Relaxed structures: F-43m ZnSe(110) on Pna21 CdP2(100)

6 cells of ZnSe(110) on 5 of CdP2(100), with [001] along [012]; the film is strained by +4.1% and −0.8% in the plane and −1.3% along its normal. The learned potential PET-MAD placed the film on the substrate, for up to three pairs of terminations. DFT then relaxed up to 6 Å on each side of the interface, with the rest of the substrate held and the rest of the film rigid, and the same atoms of each slab alone.

The interface (40 Cd, 80 P, 60 Se and 60 Zn atoms), relaxed in r2SCAN+rVV10:
240
Lattice="-10.3401 5.4024 0 -5.1701 -10.8047 0 0 0 51.2" pbc="T T F"
P -5.818 -8.306 6.636
P -10.988 -2.904 6.636
P -5.818 -2.904 6.636
P -10.988 2.499 6.636
P -5.818 2.499 6.636
Cd -12.715 -4.758 6.921
Cd -7.545 -4.758 6.921
Cd -2.375 -4.758 6.921
Cd -7.545 0.645 6.921
Cd -2.375 0.645 6.921
P -12.099 -6.962 7.928
P -6.929 -6.962 7.928
P -12.099 -1.56 7.928
P -6.929 -1.56 7.928
P -1.759 -1.56 7.928
P -4.46 -9.308 8.08
P -9.63 -3.906 8.08
P -4.46 -3.906 8.08
P -9.63 1.497 8.08
P -4.46 1.497 8.08
P -8.552 -7.787 9.187
P -13.722 -2.385 9.187
P -8.552 -2.385 9.187
P -3.382 -2.385 9.187
P -8.552 3.017 9.187
Cd -10.326 -5.959 9.527
Cd -5.156 -5.959 9.527
Cd -10.326 -0.557 9.527
Cd -5.156 -0.557 9.527
Cd -10.326 4.845 9.527
Cd -7.752 -8.645 11.42
Cd -12.922 -3.242 11.42
Cd -7.752 -3.242 11.42
Cd -2.582 -3.242 11.42
Cd -7.752 2.16 11.42
P -11.135 -5.085 11.755
P -5.965 -5.085 11.755
P -11.135 0.318 11.755
P -5.965 0.318 11.755
P -0.795 0.318 11.755
P -12.153 -6.628 12.879
P -6.983 -6.628 12.879
P -12.153 -1.226 12.879
P -6.983 -1.226 12.879
P -1.813 -1.226 12.879
P -14.738 -4.176 13.003
P -9.568 -4.176 13.003
P -4.398 -4.176 13.003
P -9.568 1.226 13.003
P -4.398 1.226 13.003
P -13.72 -5.72 14.127
P -8.55 -5.72 14.127
P -3.38 -5.72 14.127
P -8.55 -0.317 14.127
P -3.38 -0.317 14.127
Cd -10.337 -7.562 14.462
Cd -5.167 -7.562 14.462
Cd -10.337 -2.16 14.462
Cd -5.167 -2.16 14.462
Cd -10.337 3.242 14.462
Cd -12.922 -4.861 16.38
Cd -7.752 -4.861 16.38
Cd -2.582 -4.861 16.38
Cd -7.752 0.541 16.38
Cd -2.582 0.541 16.38
P -5.965 -8.421 16.715
P -11.135 -3.019 16.715
P -5.965 -3.019 16.715
P -11.135 2.384 16.715
P -5.965 2.384 16.715
P -12.153 -6.877 17.838
P -6.983 -6.877 17.838
P -12.153 -1.475 17.838
P -6.983 -1.475 17.838
P -1.813 -1.475 17.838
P -14.738 -3.927 17.963
P -9.568 -3.927 17.963
P -4.398 -3.927 17.963
P -9.568 1.475 17.963
P -4.398 1.475 17.963
P -8.55 -7.786 19.087
P -13.72 -2.384 19.087
P -8.55 -2.384 19.087
P -3.38 -2.384 19.087
P -8.55 3.019 19.087
Cd -10.337 -5.943 19.422
Cd -5.167 -5.944 19.422
Cd -10.337 -0.541 19.422
Cd -5.167 -0.541 19.422
Cd -10.337 4.861 19.422
Cd -12.868 -3.373 21.291
Cd -2.587 -3.254 21.307
Cd -7.779 -8.597 21.372
Cd -7.774 -3.24 21.36
Cd -7.752 2.216 21.351
P -5.962 -5.056 21.641
P -11.146 0.326 21.586
P -0.833 0.346 21.648
P -5.987 0.358 21.658
P -11.084 -5.201 21.81
P -12.136 -1.284 22.634
P -1.997 -1.129 22.72
P -6.901 -6.615 22.809
P -7.078 -1.15 22.781
P -9.587 1.231 22.849
P -14.717 -4.233 22.918
P -4.337 -4.245 22.883
P -4.412 1.246 22.948
P -12.218 -6.656 22.971
P -9.498 -4.257 23.034
P -3.164 -5.674 24.003
Cd -4.988 -2.056 23.986
Cd -10.134 -2.034 24.107
P -8.5 -0.101 24.13
Cd -10.463 3.248 24.059
Cd -4.951 -7.503 24.208
P -13.8 -5.701 24.215
P -8.346 -5.726 24.182
P -3.31 -0.127 24.216
Cd -10.256 -7.522 24.315
Zn -8.116 -4.938 26.52
Zn -14.566 -5.564 26.584
Se -1.227 -1.465 26.648
Se -6.636 1.258 26.631
Se -4.878 -8.569 26.72
Se -8.41 -2.501 26.651
Se -10.27 -6.074 26.838
Se -3.221 -4.869 26.918
Zn -6.541 -1.077 27.125
Zn -13.365 -1.786 27.332
Zn -11.541 1.676 27.348
Zn -4.747 2.442 27.408
Se -6.686 -5.517 28.568
Zn -2.631 -0.836 28.591
Zn -7.842 1.955 28.64
Zn -6.141 -7.898 28.706
Se -13.537 -6.43 28.668
Se -4.871 -1.888 28.685
Zn -9.541 -1.798 28.685
Se -8.209 -9.205 28.788
Zn -11.404 -5.314 28.818
Zn -4.547 -4.344 28.826
Se -11.744 -2.85 28.751
Se -9.932 0.675 28.777
Zn -7.857 -4.853 30.636
Se -4.873 -8.699 30.674
Zn -9.594 -8.449 30.715
Se -10.022 -6.004 30.717
Zn -14.801 -5.757 30.666
Se -3.158 -5.102 30.727
Se -8.279 -2.406 30.698
Zn -13.06 -2.136 30.722
Se -1.442 -1.53 30.658
Zn -6.136 -1.196 30.693
Se -6.592 1.236 30.671
Zn -11.316 1.435 30.694
Se -8.312 -9.154 32.652
Zn -6.154 -7.998 32.653
Se -13.482 -6.452 32.652
Se -6.588 -5.552 32.652
Zn -11.324 -5.297 32.653
Zn -4.431 -4.397 32.653
Se -11.758 -2.851 32.652
Se -4.865 -1.95 32.652
Zn -9.601 -1.696 32.653
Zn -2.707 -0.795 32.653
Se -10.035 0.751 32.652
Zn -7.878 1.906 32.653
Se -4.865 -8.703 34.622
Zn -9.601 -8.449 34.623
Se -10.035 -6.002 34.622
Zn -14.771 -5.747 34.623
Se -3.142 -5.102 34.622
Zn -7.878 -4.847 34.623
Se -8.312 -2.401 34.622
Zn -13.048 -2.146 34.623
Se -1.418 -1.5 34.622
Zn -6.154 -1.245 34.623
Se -6.588 1.201 34.622
Zn -11.324 1.456 34.623
Se -8.312 -9.154 36.593
Zn -6.154 -7.998 36.593
Se -13.482 -6.452 36.593
Se -6.588 -5.552 36.593
Zn -11.324 -5.297 36.593
Zn -4.431 -4.397 36.593
Se -11.758 -2.851 36.593
Se -4.865 -1.95 36.593
Zn -9.601 -1.696 36.593
Zn -2.707 -0.795 36.593
Se -10.035 0.751 36.593
Zn -7.878 1.906 36.593
Se -4.865 -8.703 38.563
Zn -9.601 -8.449 38.563
Se -10.035 -6.002 38.563
Zn -14.771 -5.747 38.563
Se -3.142 -5.102 38.563
Zn -7.878 -4.847 38.563
Se -8.312 -2.401 38.563
Zn -13.048 -2.146 38.563
Se -1.418 -1.5 38.563
Zn -6.154 -1.245 38.563
Se -6.588 1.201 38.563
Zn -11.324 1.456 38.563
Se -8.326 -9.146 40.545
Zn -6.16 -7.991 40.507
Se -13.496 -6.445 40.545
Se -6.603 -5.544 40.545
Zn -11.33 -5.29 40.507
Zn -4.437 -4.39 40.507
Se -11.773 -2.843 40.545
Se -4.879 -1.943 40.545
Zn -9.607 -1.688 40.507
Zn -2.713 -0.788 40.507
Se -10.049 0.758 40.545
Zn -7.883 1.913 40.507
Se -4.865 -8.705 42.488
Se -10.035 -6.004 42.488
Se -3.141 -5.103 42.488
Se -8.312 -2.402 42.488
Se -1.418 -1.502 42.488
Se -6.588 1.2 42.488
Zn -9.596 -8.453 42.572
Zn -14.767 -5.751 42.572
Zn -7.873 -4.851 42.572
Zn -13.043 -2.15 42.572
Zn -6.15 -1.249 42.572
Zn -11.32 1.452 42.572
Zn -6.518 -7.787 43.966
Zn -11.688 -5.086 43.966
Zn -4.795 -4.185 43.966
Zn -9.965 -1.484 43.966
Zn -3.072 -0.584 43.966
Zn -8.242 2.118 43.966
Se -8.404 -9.094 44.594
Se -13.574 -6.393 44.594
Se -6.681 -5.493 44.594
Se -11.851 -2.792 44.594
Se -4.958 -1.891 44.594
Se -10.128 0.81 44.594

The strained slab of F-43m ZnSe(110) alone (60 Se and 60 Zn atoms), relaxed in r2SCAN+rVV10:
120
Lattice="-10.3401 5.4024 0 -5.1701 -10.8047 0 0 0 32" pbc="T T F"
Se -4.962 -8.64 7.014
Se -10.132 -5.941 7.014
Se -3.24 -5.039 7.015
Se -8.408 -2.338 7.014
Se -1.515 -1.439 7.014
Se -6.687 1.263 7.015
Zn -9.972 -8.234 7.643
Zn -15.141 -5.532 7.642
Zn -8.247 -4.631 7.642
Zn -13.417 -1.93 7.644
Zn -6.524 -1.03 7.642
Zn -11.694 1.67 7.643
Zn -6.154 -7.999 9.036
Zn -11.325 -5.299 9.036
Zn -4.432 -4.398 9.036
Zn -9.601 -1.697 9.036
Zn -2.708 -0.796 9.036
Zn -7.878 1.906 9.036
Se -8.315 -9.151 9.121
Se -13.487 -6.45 9.121
Se -6.594 -5.55 9.121
Se -11.762 -2.85 9.121
Se -4.869 -1.948 9.121
Se -10.038 0.753 9.121
Se -4.884 -8.692 11.063
Zn -9.612 -8.438 11.1
Se -10.055 -5.992 11.063
Zn -14.783 -5.737 11.1
Se -3.162 -5.091 11.062
Zn -7.89 -4.836 11.101
Se -8.331 -2.389 11.063
Zn -13.059 -2.135 11.1
Se -1.438 -1.49 11.063
Zn -6.165 -1.234 11.1
Se -6.608 1.212 11.063
Zn -11.336 1.466 11.1
Se -8.315 -9.152 13.044
Zn -6.157 -7.996 13.045
Se -13.485 -6.45 13.044
Se -6.591 -5.55 13.044
Zn -11.327 -5.295 13.045
Zn -4.434 -4.395 13.045
Se -11.761 -2.849 13.044
Se -4.868 -1.948 13.044
Zn -9.604 -1.694 13.045
Zn -2.71 -0.793 13.045
Se -10.038 0.753 13.044
Zn -7.88 1.908 13.045
Se -4.868 -8.701 15.015
Zn -9.604 -8.447 15.015
Se -10.038 -6 15.015
Zn -14.774 -5.745 15.015
Se -3.145 -5.1 15.015
Zn -7.88 -4.845 15.015
Se -8.315 -2.399 15.015
Zn -13.051 -2.144 15.015
Se -1.421 -1.498 15.015
Zn -6.157 -1.244 15.015
Se -6.591 1.203 15.015
Zn -11.327 1.458 15.015
Se -8.315 -9.152 16.985
Zn -6.157 -7.996 16.985
Se -13.485 -6.45 16.985
Se -6.591 -5.55 16.985
Zn -11.327 -5.295 16.985
Zn -4.434 -4.395 16.985
Se -11.761 -2.849 16.985
Se -4.868 -1.948 16.985
Zn -9.604 -1.694 16.985
Zn -2.71 -0.793 16.985
Se -10.038 0.753 16.985
Zn -7.88 1.908 16.985
Se -4.868 -8.701 18.955
Zn -9.604 -8.447 18.956
Se -10.038 -6 18.955
Zn -14.774 -5.745 18.956
Se -3.145 -5.1 18.955
Zn -7.88 -4.845 18.956
Se -8.315 -2.399 18.955
Zn -13.051 -2.144 18.956
Se -1.421 -1.498 18.955
Zn -6.157 -1.244 18.956
Se -6.591 1.203 18.955
Zn -11.327 1.458 18.956
Se -8.329 -9.144 20.937
Zn -6.163 -7.989 20.899
Se -13.499 -6.443 20.937
Se -6.606 -5.543 20.937
Zn -11.333 -5.288 20.899
Zn -4.44 -4.388 20.899
Se -11.776 -2.841 20.937
Se -4.882 -1.941 20.937
Zn -9.61 -1.686 20.899
Zn -2.716 -0.786 20.899
Se -10.052 0.76 20.937
Zn -7.886 1.915 20.899
Se -4.868 -8.703 22.88
Se -10.038 -6.002 22.88
Se -3.144 -5.101 22.88
Se -8.315 -2.4 22.88
Se -1.421 -1.5 22.88
Se -6.591 1.201 22.88
Zn -9.599 -8.451 22.964
Zn -14.77 -5.75 22.964
Zn -7.876 -4.849 22.964
Zn -13.046 -2.148 22.964
Zn -6.153 -1.248 22.964
Zn -11.323 1.454 22.964
Zn -6.521 -7.785 24.358
Zn -11.691 -5.084 24.358
Zn -4.798 -4.183 24.358
Zn -9.968 -1.482 24.358
Zn -3.075 -0.582 24.358
Zn -8.245 2.119 24.358
Se -8.407 -9.092 24.986
Se -13.577 -6.391 24.986
Se -6.684 -5.491 24.986
Se -11.854 -2.79 24.986
Se -4.961 -1.889 24.986
Se -10.131 0.812 24.986
